Relaxed surfaces of MgWO4 (P2/c)

Miller indices refer to the conventional cell with roughly a = 4.7 Å, b = 5.7 Å, c = 4.9 Å, beta = 90.3°. A slab's termination, or an adsorbate's site, needn't be the most stable one. Unless it was free, the lattice is the bulk crystal's, which may come from another functional.

A (22-1) slab (14 Mg, 56 O and 14 W atoms), relaxed in r2SCAN:
84
Lattice="7.3679 0 0 2.9236 10.4656 0 0 0 27.8969" pbc="T T F"
O 5.465 3.874 7.22
O 6.723 1.424 7.695
W 5.704 2.721 8.439
O 8.623 9.629 8.37
O 4.043 1.847 8.498
O 1.544 0.36 8.714
Mg 2.03 2.245 8.883
Mg 6.691 10.26 8.943
O 5.84 8.458 9.039
O 7.717 3.357 9.118
W 10.059 10.363 9.142
O 6.869 5.971 9.351
O 5.49 3.757 10.079
O 4.183 6.407 10.158
W 5.835 7.188 10.242
O 6.453 1.102 10.251
O 3.073 8.996 10.283
Mg 2.246 7.166 10.525
O 1.734 5.178 10.629
W 7.413 4.461 10.65
O 2.774 2.606 10.75
Mg 3.77 4.481 10.805
O 7.778 7.977 10.909
O 3.835 0.095 11
O 6.463 5.706 11.739
O 5.52 8.29 11.83
O 1.253 0.592 11.981
O 7.53 3.243 11.975
W 2.871 1.345 12.055
Mg 6.632 1.377 12.204
Mg 3.711 9.082 12.37
W 7.39 9.053 12.401
O 2.788 7.232 12.491
O 9.004 9.835 12.49
O 4.79 2.163 12.603
O 3.847 4.725 12.762
O 6.42 10.371 13.436
O 2.547 2.471 13.548
O 8.599 5.233 13.698
O 7.489 7.822 13.711
W 2.842 5.995 13.79
Mg 6.568 5.972 13.761
W 4.471 3.244 14.107
Mg 8.112 3.267 14.136
O 7.192 1.418 14.186
O 6.081 4.007 14.199
O 4.765 6.769 14.349
O 3.816 9.334 14.461
O 3.466 4.515 15.135
O 2.523 7.077 15.294
O 4.524 2.007 15.406
O 8.601 9.87 15.407
Mg 3.602 0.157 15.527
W 7.291 0.186 15.495
Mg 8.048 7.863 15.693
W 4.442 7.894 15.842
O 7.15 5.997 15.922
O 6.06 8.647 15.916
O 1.793 0.95 16.067
O 8.218 3.533 16.158
O 3.477 9.144 16.897
O 6.902 1.263 16.988
Mg 3.543 4.759 17.092
O 4.539 6.633 17.147
W 7.268 4.779 17.247
O 5.578 4.061 17.268
Mg 5.066 2.073 17.372
O 4.24 0.243 17.614
O 8.227 8.137 17.646
W 1.478 2.052 17.654
O 3.13 2.833 17.739
O 1.823 5.482 17.818
O 7.812 3.269 18.546
O 6.964 5.883 18.779
W 7.545 9.342 18.755
O 1.473 0.781 18.858
Mg 5.283 6.994 19.014
Mg 3.545 9.445 18.954
O 5.769 8.879 19.183
O 3.27 7.393 19.399
W 8.977 6.519 19.458
O 8.981 10.076 19.527
O 7.958 7.815 20.202
O 1.848 5.365 20.677

A (121) slab (10 Mg, 40 O and 10 W atoms), relaxed in r2SCAN:
60
Lattice="6.8256 0 0 -0.3352 8.8319 0 0 0 27.4094" pbc="T T F"
O 0.982 8.472 7.121
W 0.601 8.421 8.774
O 5.901 0.214 8.87
O 4.206 2.183 9.031
O 0.223 6.712 9.114
O 0.935 1.615 9.31
Mg 4.124 7.909 9.36
O 4.145 5.962 9.543
O 6.362 3.824 9.564
O 2.304 8.464 9.608
W 5.878 2.13 9.664
Mg 2.553 2.378 10.172
Mg 0.406 5.341 10.557
O 3.622 3.858 11.248
W 3.936 5.625 11.262
O 0.367 8.365 11.289
O 5.574 1.749 11.38
O 2.105 6.24 11.365
O 4.036 7.813 11.469
O 1.081 3.468 11.707
O 2.869 1.221 11.776
O 5.735 5.695 11.795
W 2.102 8.298 11.782
Mg 5.908 0.007 12.441
Mg 4.153 2.564 12.809
W 0.768 3.138 13.419
O 3.902 5.7 13.401
O 0.454 1.369 13.519
O 1.915 7.97 13.529
O 5.739 3.637 13.55
O 4.575 0.862 13.88
O 0.751 5.195 13.859
O 6.036 7.463 13.891
O 2.589 3.132 14.009
W 5.722 5.694 13.99
Mg 2.337 6.268 14.6
Mg 0.583 8.825 14.968
W 4.388 0.534 15.627
O 0.755 3.137 15.614
O 3.622 7.611 15.634
O 5.409 5.364 15.702
O 2.454 1.019 15.94
O 4.385 2.592 16.044
O 0.916 7.082 16.029
O 6.124 0.467 16.12
W 2.555 3.207 16.147
O 2.868 4.974 16.161
Mg 6.085 3.491 16.852
Mg 3.937 6.453 17.237
W 0.613 6.702 17.746
O 4.186 0.368 17.801
O 0.128 5.008 17.845
O 2.345 2.87 17.867
Mg 2.367 0.922 18.05
O 5.555 7.216 18.099
O 6.267 2.12 18.295
O 2.285 6.648 18.378
O 0.589 8.618 18.539
W 5.889 0.411 18.635
O 5.508 0.36 20.288
